Relaxed point defects in Ca3In2P4 (C2/c)

Each is one defect in a periodic cell, named by the atoms that it adds and removes. Nearby atoms may have rearranged, and its site needn't be the most stable one. Unless it was free, the lattice is the bulk crystal's, which may come from another functional.

One interstitial In atom (Ca18In13P24, charge +1), loosely relaxed in r2SCAN:
55
Lattice="0 10.0246 0 -6.5511 5.0123 7.0079 12.7547 0 7.0051" pbc="T T T"
Ca -0.024 1.025 1.708
In -0.055 7.189 1.738
In 3.857 3.822 2.814
In -2.614 8.898 2.959
P 1.712 8.882 2.982
P 1.324 3.359 3.166
Ca -1.571 4.003 3.212
Ca 4.793 8.748 3.255
P 4.936 1.619 3.715
P -1.842 11.139 3.836
P 4.553 5.989 3.956
Ca 1.628 6.118 4.069
In 2.393 11.237 4.128
P -1.495 6.841 4.234
Ca 6.359 4.041 5.231
Ca -0.093 9.116 5.308
In -2.564 11.379 6.218
P -5.102 11.827 6.246
In 10.307 1.213 6.304
Ca 11.094 6.121 6.382
In 3.891 6.26 6.4
P 8.181 5.993 6.505
P -4.693 6.089 6.637
P 1.805 10.987 6.573
P 7.766 1.63 6.705
P 1.323 6.659 6.825
Ca 4.769 11.23 6.779
Ca -1.681 6.363 7.087
Ca 1.471 3.769 7.17
Ca 7.921 8.762 7.219
Ca -5.009 8.983 7.202
P 11.383 3.359 7.26
P 4.474 4.009 7.373
P 4.977 8.369 7.375
P -2.066 9.176 7.393
P -1.471 13.426 7.353
P 10.951 8.907 7.474
In -3.988 13.867 7.523
In 8.85 3.811 7.635
In 2.435 8.799 7.693
Ca 6.332 5.964 8.734
Ca -0.171 10.984 8.713
In 3.73 3.785 9.765
P 8.216 4.154 10.064
P 7.628 8.42 10.137
P 1.658 9.026 10.071
P 1.186 13.38 10.083
Ca 4.69 8.776 10.297
Ca 7.833 11.375 10.404
Ca 1.396 6.22 10.647
P 4.843 11.671 10.642
P 4.384 5.972 10.884
In 2.27 11.268 11.059
In 8.739 6.359 11.243
Ca 6.262 14.13 12.176

One interstitial In atom (Ca18In13P24, charge +2, atomic moments summing to 0.5 μB), relaxed in r2SCAN:
55
Lattice="0 10.0246 0 -6.5511 5.0123 7.0079 12.7547 0 7.0051" pbc="T T T"
Ca -0.019 1.064 1.71
In -0.042 7.431 1.731
In 3.876 3.805 2.793
In -2.681 8.934 2.938
P 1.754 8.933 2.975
P 1.325 3.368 3.137
Ca -1.601 3.915 3.272
Ca 4.83 8.748 3.274
P 4.944 1.618 3.717
P 4.558 5.98 3.932
P -1.879 11.119 3.87
Ca 1.652 6.119 4.017
P -1.443 6.825 4.056
In 2.41 11.28 4.148
Ca 6.358 4.032 5.23
Ca -0.069 9.121 5.295
In 10.295 1.256 6.29
In -2.569 11.353 6.269
Ca 11.064 6.122 6.43
In 3.894 6.249 6.378
P -5.155 11.821 6.419
P 8.175 5.981 6.527
P -4.652 6.089 6.604
P 1.8 10.986 6.573
P 7.766 1.623 6.719
P 1.323 6.66 6.773
Ca 4.77 11.226 6.779
Ca -1.618 6.337 7.031
Ca 1.496 3.767 7.18
Ca 7.884 8.754 7.198
Ca -4.99 8.912 7.17
P 11.38 3.368 7.3
P -1.444 13.413 7.328
P 4.474 4.004 7.378
P 4.967 8.359 7.362
P -2.055 9.135 7.363
P 10.92 8.95 7.475
In -3.918 13.916 7.536
In 8.833 3.799 7.659
In 2.431 8.789 7.684
Ca 6.312 5.955 8.729
Ca -0.149 10.972 8.718
In 3.732 3.776 9.775
P 8.195 4.119 10.092
P 1.659 9.019 10.066
P 1.195 13.369 10.097
P 7.602 8.407 10.151
Ca 4.665 8.776 10.288
Ca 7.766 11.354 10.437
Ca 1.395 6.214 10.653
P 4.841 11.672 10.687
P 4.388 5.974 10.887
In 2.267 11.255 11.08
In 8.74 6.338 11.193
Ca 6.233 14.139 12.188

P in place of one Ca atom (Ca17In12P25, charge +1), loosely relaxed in r2SCAN:
54
Lattice="0 10.0246 0 -6.5511 5.0123 7.0079 12.7547 0 7.0051" pbc="T T T"
Ca -0.049 0.964 1.727
In 3.809 3.805 2.756
In -2.536 8.799 2.87
P 1.281 3.362 2.988
Ca -1.645 3.797 3.232
P 1.76 9.037 3.205
Ca 4.716 8.766 3.301
P 4.966 1.656 3.751
Ca 1.472 6.164 3.901
P -1.428 6.679 3.894
P -1.912 11.037 3.917
P 4.477 5.964 3.974
In 2.39 1.328 4.103
In -3.954 6.219 4.245
Ca 6.307 4.023 5.177
Ca -0.142 9.088 5.289
In 10.21 1.248 6.286
In -2.644 11.31 6.335
In 3.771 6.224 6.409
P 7.676 1.681 6.529
P 8.094 6.075 6.539
Ca 4.849 11.147 6.633
P 1.81 11.221 6.629
P -5.2 11.703 6.628
P -4.63 5.953 6.661
Ca -1.627 6.169 6.918
Ca 11.158 6.274 6.861
P 1.319 6.776 6.892
Ca -5.006 8.785 7.068
P 11.314 3.368 7.274
P 1.937 3.309 7.424
P 4.196 3.828 7.398
P 4.974 8.341 7.357
Ca 7.907 8.866 7.362
P -2.038 9.044 7.36
P 10.83 9.071 7.412
P -1.551 13.33 7.477
In 8.777 3.813 7.593
In 2.458 8.907 7.71
In -4.079 13.737 7.778
Ca -0.253 10.95 8.73
Ca 6.345 6.061 8.813
P 1.34 13.324 9.638
In 3.953 3.723 9.931
P 8.09 4.061 10.037
P 1.709 9.106 10.101
Ca 1.39 6.29 10.288
P 7.667 8.366 10.268
Ca 4.712 8.812 10.404
Ca 7.862 11.286 10.732
P 4.374 5.995 10.88
P 4.915 11.669 10.989
In 2.346 11.289 11.129
Ca 6.285 14.095 12.333

P in place of one Ca atom (Ca17In12P25, charge -1), relaxed in r2SCAN:
54
Lattice="0 10.0246 0 -6.5511 5.0123 7.0079 12.7547 0 7.0051" pbc="T T T"
Ca -0.071 0.945 1.684
In 3.882 3.847 2.759
In -2.595 8.778 2.789
P 1.326 3.334 2.884
P 1.765 8.969 3.111
Ca -1.612 3.757 3.32
Ca 4.746 8.785 3.353
P 4.998 1.682 3.728
In 2.437 1.266 3.935
Ca 1.492 6.086 3.937
P -1.437 6.672 3.857
P -1.942 10.997 3.89
P 4.509 5.981 3.972
Ca 6.328 4.055 5.227
Ca -0.104 9.103 5.248
In 10.215 1.261 6.253
In -2.599 11.301 6.347
In 3.759 6.232 6.407
P 1.847 11.232 6.394
P 7.671 1.681 6.535
P -4.642 5.942 6.628
Ca 4.806 11.201 6.63
P -5.19 11.646 6.604
P 8.177 5.897 6.73
P 1.302 6.809 6.827
Ca -1.619 6.223 6.883
Ca 11.203 6.222 6.903
Ca 7.861 8.759 6.911
P 1.984 3.298 7.027
Ca -4.951 8.761 7.064
P 11.334 3.323 7.369
P 4.924 8.379 7.36
P -1.939 9.091 7.382
P 10.812 9.053 7.361
P -1.54 13.395 7.426
P 4.173 3.866 7.453
In 8.79 3.68 7.738
In 2.384 8.964 7.662
In -4.071 13.716 7.712
Ca 0.091 11.377 8.748
Ca 6.305 6 8.815
In 3.616 13.78 9.948
P 1.686 9.175 10.088
P 8.115 3.995 10.15
P 7.636 8.33 10.182
Ca 4.676 8.84 10.307
Ca 1.379 6.301 10.411
Ca 7.814 11.227 10.733
P 1.17 13.449 10.778
P 4.39 6.027 10.869
P 4.862 11.698 10.957
In 8.782 6.226 11.218
In 2.347 11.248 11.359
Ca 6.221 14.061 12.279

P in place of one Ca atom (Ca17In12P25, charge -3), loosely relaxed in r2SCAN:
54
Lattice="0 10.0246 0 -6.5511 5.0123 7.0079 12.7547 0 7.0051" pbc="T T T"
Ca -0.098 0.961 1.664
In 3.834 3.832 2.797
P 1.282 3.362 2.961
Ca -1.597 3.814 3.221
P 1.712 8.968 3.166
Ca 4.755 8.769 3.572
P 4.949 1.705 3.78
P -1.4 6.721 3.94
P -1.947 11.037 3.861
P 4.421 5.96 4.02
In 2.399 11.288 4.002
Ca 1.506 6.104 4.087
In -3.926 6.279 4.294
Ca 6.465 4.102 5.174
Ca -0.192 9.136 5.258
In 10.199 1.279 6.121
In -2.632 11.335 6.313
P 1.666 11.057 6.413
P -5.219 11.669 6.51
P 7.699 1.719 6.567
In 3.86 6.036 6.562
P 8.337 5.998 6.635
P -4.652 5.951 6.675
Ca 11.204 6.229 6.693
Ca 7.82 8.846 6.799
Ca 4.568 11.462 6.842
Ca -1.62 6.176 6.978
P 1.354 6.534 7.017
Ca -5.008 8.786 7.086
P 11.342 3.33 7.297
P 4.912 8.444 7.263
P 10.841 9.073 7.311
P -2.038 9.073 7.382
P 5.152 4.12 7.546
In 2.351 8.831 7.548
P -1.622 13.364 7.538
In 8.757 3.749 7.693
P 1.769 12.756 7.703
In -4.139 13.692 7.755
Ca 6.509 6.135 8.803
Ca -0.19 11.136 8.786
In 3.574 3.647 9.505
In 10.181 8.796 9.742
P 1.721 9.173 10.014
P 8.246 4.066 10.168
Ca 4.653 8.827 10.191
Ca 1.383 6.273 10.255
P 7.683 8.388 10.274
Ca 7.806 11.29 10.637
P 4.359 5.964 10.727
P 4.887 11.702 10.785
P 1.116 13.553 10.866
In 2.341 11.351 11.191
Ca 6.172 14.095 12.152

P in place of one Ca atom (Ca17In12P25, charge -5), relaxed in r2SCAN:
54
Lattice="0 10.0246 0 -6.5511 5.0123 7.0079 12.7547 0 7.0051" pbc="T T T"
P -0.227 1.003 1.448
Ca -1.398 3.448 2.723
In 4.004 3.757 2.829
Ca 1.556 6.332 3.247
Ca 4.997 8.872 3.284
P -1.513 10.809 3.316
P -1.361 6.569 3.43
P 2.2 8.994 3.383
P 1.493 3.552 3.543
P 4.609 6.036 3.877
P 5.042 1.683 4.062
In 2.428 11.312 4.207
Ca -0.081 9.072 5.129
Ca 6.276 4.047 5.308
In -2.679 11.362 6.118
In 3.764 6.33 6.231
P -4.505 5.949 6.461
P 1.228 6.728 6.549
P 7.923 6.022 6.619
Ca -1.645 6.2 6.573
In 10.609 1.224 6.722
P 11.19 3.756 6.695
P 1.761 11.003 6.668
P 7.706 1.648 6.775
P 10.189 8.747 6.863
Ca 4.713 11.31 6.988
Ca 1.411 3.82 7.095
P -5.288 11.712 7.127
Ca 11.209 6.345 7.238
Ca 7.558 8.832 7.336
P 4.345 4.12 7.413
P -2.042 9.03 7.37
P -1.474 13.441 7.441
P 4.782 8.36 7.504
Ca -5.162 8.453 7.502
In 8.74 3.836 7.582
In 2.261 8.757 7.78
In -4.084 13.893 7.875
Ca -0.177 11.019 8.707
Ca 6.222 5.955 8.863
In 10.202 8.712 9.418
In 3.818 3.815 9.893
P 8.165 3.93 10.061
P 1.291 13.386 10.137
P 7.668 8.312 10.219
P 1.669 9.051 10.215
Ca 4.682 8.788 10.635
P 4.917 11.697 10.803
Ca 7.924 11.186 10.881
Ca 1.515 6.221 10.995
P 4.459 5.968 11.092
In 8.925 6.134 11.062
In 2.378 11.307 11.323
Ca 6.207 14.094 12.586

P in place of one Ca atom (Ca17In12P25, charge -2, atomic moments summing to 0.5 μB), relaxed in r2SCAN:
54
Lattice="0 10.0246 0 -6.5511 5.0123 7.0079 12.7547 0 7.0051" pbc="T T T"
Ca -0.101 0.954 1.658
In 3.868 3.852 2.787
P 1.308 3.357 2.925
P 1.723 8.959 3.129
Ca -1.597 3.79 3.263
Ca 4.73 8.776 3.48
P 4.952 1.693 3.77
In 2.399 1.26 3.938
P -1.413 6.703 3.899
P -1.939 11.019 3.871
P 4.458 5.979 4.006
Ca 1.504 6.091 4.028
In -3.939 6.259 4.261
Ca 6.408 4.097 5.227
Ca -0.171 9.093 5.24
In 10.196 1.277 6.164
In -2.602 11.319 6.326
P 1.704 11.057 6.369
In 3.808 6.094 6.512
P 7.681 1.705 6.559
P -5.194 11.663 6.551
P -4.647 5.947 6.655
P 8.295 5.961 6.711
Ca 4.682 11.365 6.746
Ca 11.215 6.229 6.79
Ca 7.822 8.812 6.848
Ca -1.631 6.2 6.939
P 1.322 6.637 6.955
Ca -4.974 8.778 7.072
P 11.34 3.323 7.324
P 4.905 8.431 7.293
P 10.814 9.068 7.325
P 1.871 12.955 7.292
P -1.977 9.088 7.391
P -1.57 13.382 7.49
P 4.9 4.076 7.568
In 2.359 8.867 7.612
In 8.778 3.707 7.729
In -4.102 13.704 7.732
Ca 6.425 6.068 8.829
Ca -0.031 11.271 8.79
In 3.52 3.693 9.677
In 10.164 8.791 9.758
P 1.692 9.188 10.055
P 8.208 4.031 10.179
P 7.658 8.369 10.25
Ca 4.658 8.831 10.231
Ca 1.359 6.3 10.317
Ca 7.811 11.268 10.684
P 4.34 5.994 10.777
P 4.859 11.714 10.839
P 1.131 13.493 10.825
In 2.355 11.294 11.307
Ca 6.17 14.089 12.19

P in place of one Ca atom (Ca17In12P25, charge -4, atomic moments summing to 0.5 μB), loosely relaxed in r2SCAN:
54
Lattice="0 10.0246 0 -6.5511 5.0123 7.0079 12.7547 0 7.0051" pbc="T T T"
P -0.336 1.165 1.385
In 4.013 3.788 2.818
Ca -1.443 3.538 2.96
P -1.398 10.789 3.249
Ca 1.576 6.34 3.313
Ca 4.973 8.875 3.257
P 2.157 9.022 3.284
P -1.367 6.568 3.493
P 1.503 3.556 3.559
P 4.626 6.051 3.886
P 5.052 1.694 4.02
In 2.445 11.311 4.188
Ca -0.043 9.072 5.139
Ca 6.297 4.054 5.306
In -2.639 11.385 6.064
In 3.787 6.319 6.248
P -4.537 5.962 6.507
P 1.247 6.731 6.543
In 10.419 1.176 6.593
Ca -1.645 6.237 6.599
P 1.773 10.993 6.648
P 7.711 1.641 6.736
P 7.97 5.999 6.65
P 11.206 3.664 6.831
P 10.241 8.718 6.921
Ca 4.711 11.288 6.94
Ca 1.436 3.816 7.056
P -5.282 11.708 7.066
Ca 11.239 6.295 7.224
Ca 7.576 8.807 7.325
P -2.039 9.062 7.346
P 4.371 4.094 7.416
P -1.439 13.46 7.391
P 4.801 8.349 7.524
Ca -5.143 8.518 7.535
In 8.74 3.812 7.64
In 2.279 8.76 7.778
In -4.017 13.853 7.8
Ca -0.166 11.023 8.696
Ca 6.223 5.943 8.853
In 10.196 8.694 9.464
In 3.796 3.785 9.878
P 8.172 3.909 10.115
P 1.271 13.37 10.128
P 7.667 8.318 10.224
P 1.67 9.053 10.208
Ca 4.667 8.777 10.643
Ca 1.478 6.226 10.913
P 4.903 11.686 10.861
P 4.433 5.961 11.041
Ca 7.824 11.174 10.986
In 8.889 6.149 11.101
In 2.355 11.301 11.328
Ca 6.196 14.102 12.526

P in place of one In atom (Ca18In11P25, charge +2), relaxed in r2SCAN:
54
Lattice="0 10.0246 0 -6.5511 5.0123 7.0079 12.7547 0 7.0051" pbc="T T T"
Ca -0.093 0.944 1.77
In 3.833 3.76 2.832
In -2.606 8.77 2.813
P 1.922 9.301 3.295
P 1.4 3.023 3.438
Ca -1.705 3.724 3.398
Ca 4.947 8.743 3.423
Ca 1.492 6.344 3.628
P 4.446 5.986 3.842
P -1.441 6.651 3.823
P 4.595 1.576 3.972
P -1.977 10.966 3.965
P 2.448 11.227 4.215
Ca 6.377 4.112 5.239
Ca -0.203 9.042 5.26
In 10.285 1.276 6.311
In 3.824 6.255 6.288
P 1.82 11.025 6.304
In -2.654 11.276 6.398
P 7.711 1.701 6.477
P -4.674 5.997 6.633
P 8.216 5.986 6.583
P 1.268 6.69 6.587
Ca -1.686 6.22 6.759
Ca 11.165 6.237 6.854
Ca 4.814 11.289 6.899
P -5.164 11.729 6.94
Ca 1.484 3.816 7.097
Ca -4.995 8.759 7.185
Ca 7.904 8.817 7.176
P 4.95 8.377 7.269
P 4.452 4.052 7.37
P -2.03 9.016 7.436
P 10.846 9.064 7.405
P -1.486 13.376 7.385
P 11.382 3.343 7.462
In 2.412 8.796 7.545
In 8.802 3.75 7.691
In -3.979 13.888 7.786
Ca 6.308 5.964 8.727
Ca -0.154 10.999 8.699
In 3.828 3.768 9.812
P 1.655 9.08 9.962
P 8.096 3.993 10.117
P 1.268 13.366 10.054
P 7.626 8.345 10.166
Ca 4.698 8.802 10.226
Ca 1.571 6.25 10.592
Ca 7.814 11.222 10.832
P 4.449 6.002 10.905
P 4.901 11.672 10.857
In 8.738 6.228 11.182
In 2.352 11.262 11.163
Ca 6.237 14.085 12.313

P in place of one In atom (Ca18In11P25, charge +1, atomic moments summing to 0.5 μB), loosely relaxed in r2SCAN:
54
Lattice="0 10.0246 0 -6.5511 5.0123 7.0079 12.7547 0 7.0051" pbc="T T T"
Ca -0.054 0.975 1.809
In -2.605 8.795 2.828
In 3.813 3.763 2.866
P 1.332 3.272 3.343
P 1.933 9.197 3.28
Ca -1.642 3.776 3.371
Ca 4.912 8.734 3.368
Ca 1.482 6.269 3.622
P -1.46 6.688 3.848
P 4.688 1.555 3.915
P 4.514 5.98 3.865
P -1.972 10.996 3.954
P 2.501 11.136 4.188
Ca 6.375 4.085 5.242
Ca -0.184 9.038 5.26
In 10.275 1.263 6.311
In 3.829 6.253 6.284
P 1.86 10.974 6.294
In -2.652 11.275 6.384
P 7.708 1.683 6.532
P 8.212 5.985 6.594
P 1.27 6.674 6.606
P -4.683 6.03 6.65
Ca -1.695 6.244 6.793
Ca 11.166 6.245 6.835
Ca 4.796 11.253 6.824
P -5.168 11.746 6.855
Ca 1.477 3.782 7.023
Ca 7.902 8.806 7.21
P 4.951 8.359 7.311
P 11.367 3.344 7.416
P 4.446 4.031 7.358
Ca -5.008 8.814 7.351
P 10.865 9.068 7.42
P -1.492 13.383 7.363
P -2.009 9.042 7.455
In 2.408 8.774 7.581
In 8.807 3.751 7.705
In -3.999 13.885 7.766
Ca 6.299 5.96 8.735
Ca -0.135 10.985 8.7
In 3.808 3.756 9.793
P 1.67 9.06 10.002
P 1.256 13.344 10.024
P 8.111 4.016 10.131
P 7.621 8.355 10.146
Ca 4.692 8.795 10.26
Ca 1.492 6.227 10.619
Ca 7.811 11.239 10.819
P 4.41 5.99 10.894
P 4.889 11.678 10.873
In 8.734 6.257 11.204
In 2.337 11.263 11.17
Ca 6.231 14.099 12.308

Ca in place of one P atom (Ca19In12P23, charge +1), relaxed in r2SCAN:
54
Lattice="0 10.0246 0 -6.5511 5.0123 7.0079 12.7547 0 7.0051" pbc="T T T"
Ca 0.133 0.848 1.82
In 3.982 3.493 2.793
P 1.404 3.272 3.073
Ca 1.512 6.22 3.177
P 2.045 9.018 3.159
Ca -1.61 3.666 3.367
P -1.51 6.594 3.579
P 5.314 1.503 3.837
P -1.936 10.874 3.846
P 4.432 5.803 3.872
Ca 4.808 8.581 4.209
In 2.628 11.113 4.55
Ca -0.12 8.879 5.071
Ca 6.329 4.088 5.261
Ca 1.554 3.615 5.939
Ca -1.807 6.22 6.342
In 3.65 6.211 6.321
In -2.603 11.124 6.267
In 10.457 1.175 6.437
P 1.114 6.482 6.37
P -4.631 5.904 6.554
P 8.265 5.852 6.622
Ca 11.265 6.135 6.808
P -5.069 11.641 6.794
Ca 4.956 11.264 6.948
P 7.844 1.537 6.969
Ca 7.949 8.645 6.98
P -1.288 13.307 7.05
P 4.791 8.363 7.163
Ca -4.919 8.703 7.21
P 4.214 3.96 7.379
P -1.893 8.938 7.368
P 10.969 8.932 7.359
In 2.041 9 7.406
P 11.474 3.277 7.457
In 8.944 3.714 7.745
In -3.833 13.775 7.727
Ca 0.159 5.103 8.685
Ca 6.266 5.848 8.684
Ca -0.183 10.988 8.808
In 10.103 8.723 9.691
In 3.689 3.779 9.873
P 7.569 8.275 9.981
P 8.109 3.948 10.098
Ca 4.615 8.752 10.08
P 1.662 8.981 10.065
Ca 7.823 11.16 10.504
P 1.193 13.388 10.603
P 4.89 11.638 10.759
P 4.503 5.973 10.951
In 8.665 6.208 11.058
Ca 1.64 6.352 11.223
In 2.393 11.117 11.205
Ca 6.307 13.967 12.27

Ca in place of one P atom (Ca19In12P23, charge +3), loosely relaxed in r2SCAN:
54
Lattice="0 10.0246 0 -6.5511 5.0123 7.0079 12.7547 0 7.0051" pbc="T T T"
Ca -0.018 0.93 1.684
In 3.642 3.622 2.788
In -2.533 8.805 2.821
Ca -2.027 3.929 3.039
P 1.845 9.098 3.129
Ca 1.526 6.366 3.448
Ca 4.942 8.728 3.58
P 5.156 1.643 3.763
P 4.367 5.87 3.803
P -1.434 6.632 3.852
P -1.854 11.137 3.935
In 2.671 1.244 4.061
Ca 0.068 2.664 5.17
Ca 6.318 4.085 5.18
Ca -0.106 8.962 5.272
In 3.806 6.206 6.248
In 10.299 1.288 6.353
In -2.682 11.232 6.392
Ca -5.043 8.742 6.473
P 8.211 6.014 6.552
P 1.277 6.646 6.561
P 1.826 11.107 6.551
P 7.745 1.685 6.677
P -4.568 5.955 6.665
P -5.158 11.713 6.704
Ca 11.185 6.271 6.814
Ca 4.827 11.301 6.769
Ca -1.64 6.222 6.926
Ca 7.932 8.822 7.034
P 4.939 8.382 7.181
P 11.438 3.383 7.391
P -2.115 8.996 7.383
P 10.894 9.077 7.425
P 4.473 4.059 7.458
P -1.395 13.321 7.471
In 8.767 3.814 7.575
In 2.415 8.771 7.617
Ca 1.613 3.961 7.736
In -3.995 13.768 7.741
Ca 6.266 6.049 8.684
Ca -0.178 10.859 8.758
In 3.911 3.838 9.963
P 7.985 4.117 10.008
P 1.737 9.074 10.037
Ca 4.711 8.865 10.197
P 7.706 8.441 10.298
P 1.318 13.458 10.454
Ca 7.816 11.352 10.593
Ca 1.518 6.308 10.781
P 4.946 11.702 10.891
P 4.53 6.086 10.973
In 8.746 6.248 11.202
In 2.412 11.25 11.16
Ca 6.288 14.105 12.32

Ca in place of one P atom (Ca19In12P23, charge +5), loosely relaxed in r2SCAN:
54
Lattice="0 10.0246 0 -6.5511 5.0123 7.0079 12.7547 0 7.0051" pbc="T T T"
Ca -0.17 0.86 1.556
In 2.853 1.209 2.458
In 4.069 3.873 2.749
P 1.43 3.356 2.819
P 5.248 1.539 3.015
Ca -1.68 3.786 3.17
P 1.916 9.068 3.223
Ca 1.588 6.196 3.466
P -1.416 6.615 3.616
P -1.736 10.978 3.861
P 4.5 5.984 4.001
In -3.884 6.206 4.264
Ca 4.752 8.888 4.268
Ca -0.251 8.744 5.03
Ca 0.782 12.114 5.193
Ca 6.215 4.004 5.423
In -2.568 11.172 6.239
In 10.169 1.204 6.302
In 3.726 6.079 6.382
P 1.276 6.815 6.524
P 7.614 1.674 6.738
P 8.151 5.929 6.725
P -5.093 11.617 6.69
P -4.444 5.806 6.796
Ca -1.573 6.206 6.841
Ca -4.912 8.713 6.907
Ca 7.864 8.742 6.877
P -1.195 13.251 7.027
Ca 11.212 6.24 7.09
P 11.357 3.308 7.178
P 3.81 3.671 7.312
P 4.843 8.35 7.277
P 10.761 9.017 7.316
P -1.762 9.12 7.35
In 8.808 3.744 7.729
In -3.854 13.521 7.79
Ca 1.106 4.445 8.029
In 2.42 8.475 8.002
Ca 5.058 11.228 7.958
Ca 6.367 6.138 8.921
Ca -0.209 11.17 8.988
In 10.122 8.766 9.735
In 3.69 3.754 9.918
P 8.117 4.034 10.159
P 1.623 9.181 10.2
P 7.668 8.364 10.45
P 1.145 13.438 10.658
Ca 7.927 11.271 10.75
P 4.354 5.973 10.885
Ca 1.413 6.349 10.901
P 4.924 11.684 10.9
Ca 4.731 8.75 11.015
In 2.38 11.286 11.377
Ca 6.261 14.02 12.308

Ca in place of one P atom (Ca19In12P23, charge -1), loosely relaxed in r2SCAN:
54
Lattice="0 10.0246 0 -6.5511 5.0123 7.0079 12.7547 0 7.0051" pbc="T T T"
Ca 0.048 10.698 1.612
In 3.226 4.021 2.511
Ca -0.187 3.688 2.822
In -2.198 8.978 3.071
P 1.875 9.035 3.181
Ca 4.823 8.771 3.463
P 4.933 1.701 3.639
P -1.888 11.64 3.663
P 4.516 5.925 3.91
Ca 1.661 6.385 3.879
In 2.222 1.51 4.052
P -1.158 6.001 4.189
Ca -2.811 3.846 5.034
Ca 6.318 4.016 5.18
Ca -0.005 8.866 5.308
In -2.383 11.139 6.151
In 10.281 1.176 6.259
In 3.889 6.224 6.343
P -4.983 11.719 6.303
Ca -4.859 8.716 6.376
P -4.467 5.844 6.546
P 8.305 5.999 6.65
P 1.785 10.912 6.586
Ca 4.722 11.197 6.558
Ca 11.311 6.253 6.738
P 7.768 1.662 6.753
P 1.374 6.628 6.81
P 11.561 3.308 7.135
Ca 1.476 3.677 7.257
Ca -1.558 6.204 7.331
P -1.947 9.002 7.302
P 4.463 3.958 7.364
P 5.028 8.363 7.352
Ca 8.002 8.794 7.354
P 10.897 9.011 7.392
P -1.493 13.234 7.562
In 9.01 3.791 7.701
In 2.481 8.78 7.773
In -4.067 13.551 7.852
Ca 6.234 5.986 8.677
Ca -0.129 10.856 8.794
In 3.774 3.735 9.79
P 7.998 4.254 9.976
P 1.225 13.335 10.137
P 1.807 9.034 10.198
P 7.761 8.529 10.312
Ca 7.867 11.45 10.257
Ca 4.759 8.804 10.422
Ca 1.351 6.226 10.656
P 4.34 5.989 10.822
P 4.927 11.713 10.879
In 9.016 6.419 10.96
In 2.366 11.291 11.232
Ca 6.237 14.126 12.186

Ca in place of one P atom (Ca19In12P23, charge -3), loosely relaxed in r2SCAN:
54
Lattice="0 10.0246 0 -6.5511 5.0123 7.0079 12.7547 0 7.0051" pbc="T T T"
Ca -0.015 0.885 1.828
In 3.432 3.819 2.473
Ca -2.125 3.988 2.708
Ca 1.556 6.181 3.065
P 1.937 8.938 3.11
In -2.196 8.926 3.266
Ca 4.852 8.718 3.527
P 4.968 1.7 3.568
P 4.552 5.923 3.794
In 2.275 1.393 3.93
P -1.997 11.623 3.882
In -3.828 6.23 4.186
P -1.224 6 4.251
Ca -0.028 3.202 5.114
Ca 6.203 4.069 5.07
Ca 0.229 8.563 5.304
P 1.225 5.854 5.927
In 3.745 6.197 6.211
In 10.225 1.235 6.324
In -2.509 11.259 6.32
P 1.801 11.19 6.515
Ca 4.661 11.235 6.542
P 7.644 1.647 6.599
Ca -4.887 8.74 6.568
P -4.572 5.928 6.664
P -5.11 11.672 6.734
P 8.256 6.179 6.758
Ca 11.21 6.357 6.848
P 11.342 3.435 7.088
P -1.872 8.989 7.146
Ca -1.542 6.145 7.198
P 4.918 8.4 7.323
In 8.573 3.821 7.485
P 4.64 4.028 7.472
Ca 7.95 8.916 7.522
P 10.861 9.142 7.533
Ca 1.795 3.75 7.619
In 2.248 8.707 7.712
P -1.39 13.253 7.651
In -3.938 13.745 7.738
Ca 6.18 6.117 8.719
Ca -0.068 10.825 8.715
In 3.921 3.809 9.931
P 7.842 4.168 9.965
P 1.836 9.168 10.278
P 1.328 13.481 10.339
Ca 4.708 8.913 10.4
P 7.778 8.52 10.469
Ca 1.396 6.344 10.711
Ca 7.862 11.436 10.758
P 4.4 6.088 10.922
P 4.944 11.779 11.052
In 2.342 11.373 11.345
Ca 6.238 14.2 12.358

Ca in place of one P atom (Ca19In12P23, charge +2, atomic moments summing to 0.3 μB), loosely relaxed in r2SCAN:
54
Lattice="0 10.0246 0 -6.5511 5.0123 7.0079 12.7547 0 7.0051" pbc="T T T"
Ca 0 0.934 1.7
In 3.649 3.57 2.771
In -2.526 8.864 2.855
Ca -1.949 3.986 3.01
P 1.835 9.018 3.135
Ca 1.454 6.24 3.569
Ca 4.913 8.702 3.578
P 5.157 1.606 3.787
P 4.356 5.829 3.804
P -1.442 6.703 3.822
P -1.845 11.192 3.937
In 2.626 1.224 4.019
Ca 0.068 2.755 5.173
Ca 6.314 4.077 5.177
Ca -0.102 8.995 5.258
In 10.297 1.285 6.337
In 3.8 6.204 6.253
In -2.659 11.23 6.394
Ca -5.036 8.739 6.468
P 1.826 11.138 6.542
P 8.214 6.018 6.566
P 1.283 6.67 6.602
P 7.742 1.684 6.67
P -4.56 5.945 6.658
Ca 4.81 11.297 6.733
P -5.15 11.705 6.663
Ca -1.614 6.178 6.838
Ca 11.194 6.285 6.828
Ca 7.937 8.827 7.088
P 4.941 8.381 7.181
P 11.436 3.385 7.344
P -2.105 8.971 7.368
P 10.893 9.096 7.432
P 4.49 4.057 7.463
P -1.413 13.296 7.542
In 8.771 3.81 7.581
In 2.404 8.807 7.609
Ca 1.62 3.965 7.712
In -3.998 13.748 7.751
Ca 6.269 6.045 8.691
Ca -0.175 10.861 8.755
In 3.903 3.825 9.959
P 8.006 4.127 10.014
P 1.745 9.077 10.049
Ca 4.707 8.865 10.197
P 7.685 8.46 10.308
P 1.314 13.444 10.436
Ca 7.831 11.368 10.611
Ca 1.496 6.297 10.766
P 4.946 11.705 10.907
P 4.509 6.081 10.954
In 8.762 6.268 11.19
In 2.409 11.25 11.174
Ca 6.29 14.114 12.315
